Relaxed structures from a DFT study of these cases:
- N in place of one Ir atom in the top plane of the stepped Ir(211) surface
- N in place of one Ir atom 0.7 Å below the stepped Ir(211) surface
- N in place of one Ir atom 2.2 Å below the stepped Ir(211) surface
- N in place of one Ir atom 4.6 Å below the stepped Ir(211) surface

They can include metastable forms, forms that only their symmetry keeps from distorting, and reference structures, such as a clean host or a free molecule. Many lattices were held, and may come from another functional. Learned potentials proposed many of the starting structures, and made any amorphous part.

A slab (55 Ir and 1 N atoms), relaxed in rev-vdW-DF2 with the first 16 atoms held:
56
Lattice="8.6346 0 0 -1.7269 8.4602 0 0 0 23.7" pbc="T T F"
Ir 4.317 1.762 5.5
Ir 6.044 3.878 5.5
Ir -0.864 5.993 5.5
Ir 0.864 8.108 5.5
Ir 6.908 1.41 6.288
Ir 0 3.525 6.288
Ir 1.727 5.64 6.288
Ir 3.454 7.755 6.288
Ir 0.864 1.058 7.076
Ir 2.59 3.173 7.076
Ir 4.317 5.288 7.076
Ir 6.044 7.403 7.076
Ir 3.454 0.705 7.865
Ir 5.181 2.82 7.865
Ir 6.908 4.935 7.865
Ir 0 7.05 7.865
Ir 6.063 0.335 8.626
Ir 7.788 2.447 8.63
Ir 0.886 4.57 8.628
Ir 2.617 6.684 8.623
Ir 1.741 2.102 9.429
Ir 3.471 4.218 9.432
Ir 5.193 6.335 9.431
Ir -1.715 8.449 9.43
Ir 4.326 1.754 10.208
Ir 6.05 3.869 10.197
Ir -0.858 5.988 10.209
Ir 0.87 8.097 10.197
Ir 6.918 1.41 10.974
Ir 0.006 3.536 10.984
Ir 1.737 5.633 10.972
Ir 3.459 7.749 10.985
Ir 0.87 1.062 11.786
Ir 2.591 3.166 11.788
Ir 4.313 5.283 11.781
Ir 6.053 7.409 11.775
Ir 6.903 4.93 12.525
Ir 0.013 7.058 12.529
Ir 3.468 0.688 12.572
Ir 5.159 2.804 12.577
Ir 6.073 0.306 13.329
Ir 7.777 2.435 13.326
Ir 0.886 4.573 13.312
Ir 2.644 6.703 13.382
Ir 5.211 6.333 14.105
Ir 1.75 2.09 14.194
Ir 3.462 4.252 14.195
Ir 6.895 8.436 14.193
Ir 6.056 3.946 14.828
Ir -0.868 6.018 14.849
Ir 0.83 8.078 14.829
Ir 4.279 1.763 14.923
Ir 6.992 1.528 15.619
Ir -0.05 3.609 15.58
Ir 1.625 5.622 15.556
N 5.338 1.348 16.418

A slab (55 Ir and 1 N atoms), relaxed in rev-vdW-DF2 with the first 16 atoms held:
56
Lattice="8.6346 0 0 -1.7269 8.4602 0 0 0 23.7" pbc="T T F"
Ir 4.317 1.762 5.5
Ir 6.044 3.878 5.5
Ir -0.864 5.993 5.5
Ir 0.864 8.108 5.5
Ir 6.908 1.41 6.288
Ir 0 3.525 6.288
Ir 1.727 5.64 6.288
Ir 3.454 7.755 6.288
Ir 0.864 1.058 7.076
Ir 2.59 3.173 7.076
Ir 4.317 5.288 7.076
Ir 6.044 7.403 7.076
Ir 3.454 0.705 7.865
Ir 5.181 2.82 7.865
Ir 6.908 4.935 7.865
Ir 0 7.05 7.865
Ir 6.063 0.332 8.629
Ir 7.789 2.446 8.629
Ir 0.889 4.569 8.629
Ir 2.614 6.684 8.629
Ir 1.743 2.102 9.423
Ir 3.471 4.219 9.43
Ir 5.19 6.337 9.43
Ir -1.713 8.445 9.43
Ir 4.33 1.755 10.213
Ir 6.052 3.877 10.187
Ir -0.862 5.985 10.187
Ir 0.873 8.096 10.213
Ir 6.914 1.406 10.97
Ir -0.006 3.53 10.989
Ir 1.732 5.635 10.97
Ir 3.466 7.745 10.993
Ir 0.874 1.054 11.78
Ir 2.596 3.162 11.781
Ir 4.315 5.282 11.783
Ir 6.049 7.406 11.783
Ir 6.904 4.938 12.526
Ir 3.472 0.69 12.562
Ir 5.17 2.805 12.556
Ir 0.012 7.064 12.556
Ir 7.781 2.44 13.291
Ir 0.892 4.579 13.291
Ir 6.054 0.314 13.385
Ir 2.63 6.695 13.385
Ir 1.719 2.121 14.12
Ir 5.217 6.315 14.118
Ir 3.473 4.239 14.182
Ir 6.903 8.439 14.182
Ir 6.024 3.888 14.845
Ir -0.878 6.01 14.845
Ir 4.405 1.786 14.982
Ir 0.858 8.017 14.982
Ir 7.026 1.54 15.58
Ir -0.068 3.58 15.56
Ir 1.623 5.498 15.58
N 3.499 0.668 16.146

A slab (55 Ir and 1 N atoms), relaxed in rev-vdW-DF2 with the first 16 atoms held:
56
Lattice="8.6346 0 0 -1.7269 8.4602 0 0 0 23.7" pbc="T T F"
Ir 4.317 1.762 5.5
Ir 6.044 3.878 5.5
Ir -0.864 5.993 5.5
Ir 0.864 8.108 5.5
Ir 6.908 1.41 6.288
Ir 0 3.525 6.288
Ir 1.727 5.64 6.288
Ir 3.454 7.755 6.288
Ir 0.864 1.058 7.076
Ir 2.59 3.173 7.076
Ir 4.317 5.288 7.076
Ir 6.044 7.403 7.076
Ir 3.454 0.705 7.865
Ir 5.181 2.82 7.865
Ir 6.908 4.935 7.865
Ir 0 7.05 7.865
Ir 6.062 0.336 8.621
Ir 7.792 2.452 8.617
Ir 0.884 4.565 8.629
Ir 2.61 6.679 8.617
Ir 1.739 2.102 9.42
Ir 3.468 4.219 9.435
Ir 5.186 6.335 9.427
Ir -1.721 8.451 9.428
Ir 4.326 1.758 10.207
Ir 6.057 3.88 10.199
Ir -0.865 5.996 10.213
Ir 0.867 8.099 10.201
Ir 6.913 1.407 10.967
Ir 0.006 3.527 10.98
Ir 1.733 5.634 10.976
Ir 3.455 7.75 10.966
Ir 0.876 1.042 11.767
Ir 2.599 3.156 11.796
Ir 4.31 5.277 11.815
Ir 6.046 7.396 11.774
Ir 5.196 2.79 12.542
Ir -0.013 7.056 12.538
Ir 3.472 0.732 12.575
Ir 6.872 4.929 12.576
Ir 6.031 0.362 13.3
Ir 7.802 2.433 13.312
Ir 0.899 4.569 13.33
Ir 2.607 6.703 13.326
Ir 1.71 2.079 14.127
Ir 0.019 0 14.201
Ir 3.429 4.214 14.227
Ir 5.199 6.404 14.152
Ir 0.859 8.109 14.824
Ir 6.089 3.856 14.944
Ir -0.846 6.011 14.877
Ir 6.838 1.328 15.54
Ir 3.397 7.916 15.531
Ir -0.04 3.576 15.561
Ir 1.642 5.732 15.596
N 4.429 3.71 15.741

A slab (55 Ir and 1 N atoms), relaxed in rev-vdW-DF2 with the first 16 atoms held:
56
Lattice="8.6346 0 0 -1.7269 8.4602 0 0 0 23.7" pbc="T T F"
Ir 4.317 1.762 5.5
Ir 6.044 3.878 5.5
Ir -0.864 5.993 5.5
Ir 0.864 8.108 5.5
Ir 6.908 1.41 6.288
Ir 0 3.525 6.288
Ir 1.727 5.64 6.288
Ir 3.454 7.755 6.288
Ir 0.864 1.058 7.076
Ir 2.59 3.173 7.076
Ir 4.317 5.288 7.076
Ir 6.044 7.403 7.076
Ir 3.454 0.705 7.865
Ir 5.181 2.82 7.865
Ir 6.908 4.935 7.865
Ir 0 7.05 7.865
Ir 6.062 0.338 8.625
Ir 7.786 2.445 8.626
Ir 0.885 4.565 8.618
Ir 2.615 6.687 8.626
Ir 1.744 2.1 9.431
Ir 3.472 4.216 9.431
Ir 5.19 6.336 9.428
Ir -1.717 8.453 9.428
Ir 4.329 1.753 10.212
Ir 6.055 3.872 10.199
Ir -0.868 5.997 10.213
Ir 0.871 8.098 10.199
Ir 6.91 1.408 10.985
Ir 0.01 3.531 10.953
Ir 1.723 5.629 10.954
Ir 3.457 7.754 10.985
Ir 0.867 1.06 11.777
Ir 2.601 3.163 11.798
Ir 4.316 5.284 11.777
Ir 6.044 7.402 11.786
Ir 6.899 4.932 12.528
Ir 0.001 7.059 12.528
Ir 3.474 0.724 12.599
Ir 5.166 2.796 12.599
Ir 6.048 0.349 13.32
Ir 7.782 2.434 13.34
Ir 0.889 4.562 13.318
Ir 2.626 6.693 13.341
Ir 1.736 2.095 14.126
Ir 3.475 4.225 14.126
Ir 5.196 6.332 14.17
Ir -1.711 8.448 14.169
Ir 6.072 3.913 14.823
Ir 0.835 8.073 14.823
Ir -0.853 5.985 14.86
Ir -0.045 3.577 15.573
Ir 1.668 5.674 15.574
Ir 6.973 1.528 15.654
Ir 3.351 7.667 15.654
N 5.966 0.416 16.705

A slab (55 Ir and 1 N atoms), relaxed in rev-vdW-DF2 with the first 16 atoms held:
56
Lattice="8.6346 0 0 -1.7269 8.4602 0 0 0 23.7" pbc="T T F"
Ir 4.317 1.762 5.5
Ir 6.044 3.878 5.5
Ir -0.864 5.993 5.5
Ir 0.864 8.108 5.5
Ir 6.908 1.41 6.288
Ir 0 3.525 6.288
Ir 1.727 5.64 6.288
Ir 3.454 7.755 6.288
Ir 0.864 1.058 7.076
Ir 2.59 3.173 7.076
Ir 4.317 5.288 7.076
Ir 6.044 7.403 7.076
Ir 3.454 0.705 7.865
Ir 5.181 2.82 7.865
Ir 6.908 4.935 7.865
Ir 0 7.05 7.865
Ir 6.066 0.335 8.626
Ir 7.787 2.443 8.626
Ir 0.876 4.573 8.621
Ir 2.618 6.687 8.626
Ir 1.743 2.104 9.429
Ir 3.467 4.216 9.428
Ir 5.191 6.341 9.438
Ir -1.722 8.45 9.438
Ir 4.341 1.743 10.21
Ir 6.051 3.872 10.2
Ir -0.855 5.986 10.203
Ir 0.87 8.101 10.2
Ir 6.919 1.401 11.009
Ir 0.009 3.522 10.968
Ir 1.731 5.632 10.968
Ir 3.465 7.746 11.009
Ir 0.849 1.052 11.791
Ir 2.601 3.164 11.792
Ir 4.319 5.302 11.791
Ir 6.031 7.413 11.784
Ir 3.488 0.701 12.535
Ir 5.191 2.788 12.535
Ir 6.891 4.946 12.531
Ir -0.013 7.064 12.531
Ir 7.781 2.457 13.292
Ir 0.9 4.553 13.317
Ir 2.603 6.69 13.292
Ir 1.745 2.083 14.21
Ir 3.489 4.219 14.209
Ir 5.216 6.326 14.193
Ir -1.701 8.43 14.192
Ir 4.323 1.758 14.791
Ir 6.036 3.87 14.822
Ir -0.802 5.943 14.846
Ir 0.869 8.118 14.822
Ir 6.859 1.454 15.471
Ir -0.062 3.529 15.542
Ir 1.71 5.7 15.542
Ir 3.401 7.794 15.47
N 5.393 7.934 15.535

A slab (55 Ir and 1 N atoms), relaxed in rev-vdW-DF2 with the first 16 atoms held:
56
Lattice="8.6346 0 0 -1.7269 8.4602 0 0 0 23.7" pbc="T T F"
Ir 4.317 1.762 5.5
Ir 6.044 3.878 5.5
Ir -0.864 5.993 5.5
Ir 0.864 8.108 5.5
Ir 6.908 1.41 6.288
Ir 0 3.525 6.288
Ir 1.727 5.64 6.288
Ir 3.454 7.755 6.288
Ir 0.864 1.058 7.076
Ir 2.59 3.173 7.076
Ir 4.317 5.288 7.076
Ir 6.044 7.403 7.076
Ir 3.454 0.705 7.865
Ir 5.181 2.82 7.865
Ir 6.908 4.935 7.865
Ir 0 7.05 7.865
Ir 6.065 0.335 8.631
Ir 7.784 2.441 8.625
Ir 0.876 4.572 8.616
Ir 2.619 6.69 8.625
Ir 1.74 2.102 9.433
Ir 3.469 4.22 9.433
Ir 5.194 6.345 9.437
Ir -1.724 8.447 9.437
Ir 4.339 1.745 10.212
Ir 6.054 3.871 10.2
Ir -0.859 5.989 10.208
Ir 0.871 8.1 10.2
Ir 6.92 1.402 11.012
Ir 0.018 3.522 10.959
Ir 1.733 5.623 10.959
Ir 3.464 7.745 11.012
Ir 0.855 1.05 11.783
Ir 2.602 3.163 11.792
Ir 4.323 5.298 11.783
Ir 6.017 7.425 11.821
Ir 6.902 4.943 12.511
Ir -0.009 7.054 12.511
Ir 3.485 0.699 12.554
Ir 5.193 2.791 12.554
Ir 7.778 2.457 13.296
Ir 0.888 4.563 13.309
Ir 2.602 6.693 13.296
Ir 1.749 2.097 14.21
Ir 3.475 4.212 14.21
Ir 5.181 6.355 14.169
Ir 6.898 8.458 14.169
Ir 4.308 1.77 14.833
Ir 6.058 3.94 14.805
Ir -0.857 5.987 14.84
Ir 0.805 8.082 14.805
Ir 6.984 1.423 15.505
Ir 3.456 7.677 15.505
Ir -0.052 3.563 15.554
Ir 1.679 5.683 15.554
N 5.304 0.957 16.325

A slab (55 Ir and 1 N atoms), relaxed in rev-vdW-DF2 with the first 16 atoms held:
56
Lattice="8.6346 0 0 -1.7269 8.4602 0 0 0 23.7" pbc="T T F"
Ir 4.317 1.762 5.5
Ir 6.044 3.878 5.5
Ir -0.864 5.993 5.5
Ir 0.864 8.108 5.5
Ir 6.908 1.41 6.288
Ir 0 3.525 6.288
Ir 1.727 5.64 6.288
Ir 3.454 7.755 6.288
Ir 0.864 1.058 7.076
Ir 2.59 3.173 7.076
Ir 4.317 5.288 7.076
Ir 6.044 7.403 7.076
Ir 3.454 0.705 7.865
Ir 5.181 2.82 7.865
Ir 6.908 4.935 7.865
Ir 0 7.05 7.865
Ir 6.065 0.336 8.618
Ir 7.795 2.451 8.618
Ir 0.89 4.561 8.61
Ir 2.611 6.677 8.618
Ir 1.737 2.101 9.435
Ir 3.47 4.223 9.435
Ir 5.195 6.333 9.43
Ir -1.712 8.448 9.431
Ir 4.32 1.761 10.213
Ir 6.058 3.863 10.201
Ir -0.852 5.984 10.2
Ir 0.881 8.097 10.201
Ir 6.927 1.457 11.025
Ir 0.016 3.519 10.969
Ir 1.736 5.626 10.97
Ir 3.411 7.727 11.025
Ir 0.872 1.053 11.806
Ir 2.597 3.168 11.796
Ir 4.323 5.28 11.805
Ir 6.068 7.383 11.879
N 6.315 0.131 12.38
Ir 6.909 4.94 12.526
Ir -0.005 7.047 12.526
Ir 3.436 0.717 12.562
Ir 5.165 2.835 12.563
Ir 7.819 2.488 13.337
Ir 0.897 4.555 13.329
Ir 2.58 6.646 13.337
Ir 1.753 2.103 14.223
Ir 3.471 4.208 14.222
Ir 5.197 6.309 14.257
Ir -1.688 8.452 14.257
Ir 4.377 1.713 14.805
Ir 6.051 3.851 14.855
Ir -0.864 5.993 14.855
Ir 0.891 8.106 14.855
Ir 6.873 1.379 15.435
Ir 3.477 7.796 15.434
Ir -0.057 3.565 15.584
Ir 1.676 5.687 15.584

A slab (55 Ir and 1 N atoms), relaxed in rev-vdW-DF2 with the first 16 atoms held:
56
Lattice="8.6346 0 0 -1.7269 8.4602 0 0 0 23.7" pbc="T T F"
Ir 4.317 1.762 5.5
Ir 6.044 3.878 5.5
Ir -0.864 5.993 5.5
Ir 0.864 8.108 5.5
Ir 6.908 1.41 6.288
Ir 0 3.525 6.288
Ir 1.727 5.64 6.288
Ir 3.454 7.755 6.288
Ir 0.864 1.058 7.076
Ir 2.59 3.173 7.076
Ir 4.317 5.288 7.076
Ir 6.044 7.403 7.076
Ir 3.454 0.705 7.865
Ir 5.181 2.82 7.865
Ir 6.908 4.935 7.865
Ir 0 7.05 7.865
Ir 6.06 0.337 8.618
Ir 7.79 2.455 8.618
Ir 0.841 4.551 8.661
Ir 2.617 6.726 8.661
Ir -1.718 8.453 9.438
Ir 1.728 2.105 9.453
Ir 3.476 4.212 9.503
Ir 5.191 6.346 9.453
N 1.975 5.438 10.024
Ir 4.317 1.763 10.205
Ir 6.043 3.878 10.205
Ir -0.865 5.995 10.217
Ir 0.861 8.109 10.217
Ir 6.914 1.405 10.988
Ir -0.02 3.496 11.002
Ir 3.478 7.781 11.002
Ir 0.87 1.048 11.806
Ir 2.587 3.16 11.828
Ir 4.329 5.293 11.828
Ir 6.055 7.398 11.806
Ir 3.449 0.685 12.54
Ir 5.177 2.823 12.542
Ir 6.926 4.944 12.541
Ir 0.027 7.028 12.513
Ir 6.075 0.331 13.33
Ir 7.798 2.441 13.331
Ir 0.895 4.59 13.281
Ir 2.589 6.665 13.281
Ir 1.748 2.097 14.213
Ir 3.457 4.227 14.186
Ir 5.203 6.328 14.213
Ir -1.709 8.445 14.207
Ir 4.325 1.759 14.857
Ir 6.049 3.871 14.857
Ir -0.85 5.994 14.865
Ir 0.865 8.095 14.864
Ir -0.053 3.567 15.547
Ir 3.402 7.799 15.547
Ir 6.857 1.451 15.586
Ir 1.674 5.684 15.558

A slab (55 Ir and 1 N atoms), relaxed in rev-vdW-DF2 with the first 16 atoms held:
56
Lattice="8.6346 0 0 -1.7269 8.4602 0 0 0 23.7" pbc="T T F"
Ir 4.317 1.762 5.5
Ir 6.044 3.878 5.5
Ir -0.864 5.993 5.5
Ir 0.864 8.108 5.5
Ir 6.908 1.41 6.288
Ir 0 3.525 6.288
Ir 1.727 5.64 6.288
Ir 3.454 7.755 6.288
Ir 0.864 1.058 7.076
Ir 2.59 3.173 7.076
Ir 4.317 5.288 7.076
Ir 6.044 7.403 7.076
Ir 3.454 0.705 7.865
Ir 5.181 2.82 7.865
Ir 6.908 4.935 7.865
Ir 0 7.05 7.865
Ir 6.075 0.344 8.615
Ir 7.795 2.454 8.624
Ir 0.877 4.565 8.631
Ir 2.63 6.637 8.624
Ir 1.737 2.131 9.442
Ir 3.463 4.202 9.446
Ir 5.206 6.319 9.433
Ir -1.709 8.456 9.438
Ir 4.333 1.767 10.204
Ir 6.06 3.863 10.207
Ir -0.858 5.97 10.208
Ir 0.828 8.085 10.226
N 2.015 6.506 10.51
Ir 6.934 1.421 10.982
Ir 0.034 3.548 10.974
Ir 3.5 7.732 11.022
Ir 0.88 1.061 11.789
Ir 2.586 3.199 11.785
Ir 4.33 5.265 11.807
Ir 6.051 7.405 11.791
Ir 5.179 2.82 12.534
Ir 6.929 4.938 12.533
Ir 3.444 0.702 12.556
Ir -0.011 7.043 12.557
Ir 6.078 0.335 13.312
Ir 7.81 2.449 13.317
Ir 0.899 4.6 13.282
Ir 2.596 6.66 13.333
Ir 1.748 2.105 14.191
Ir 3.463 4.221 14.174
Ir 5.207 6.329 14.2
Ir -1.711 8.454 14.199
Ir 4.332 1.767 14.853
Ir 6.05 3.871 14.853
Ir -0.856 5.991 14.871
Ir 0.866 8.102 14.878
Ir -0.052 3.565 15.546
Ir 3.412 7.815 15.549
Ir 6.862 1.452 15.576
Ir 1.668 5.685 15.571
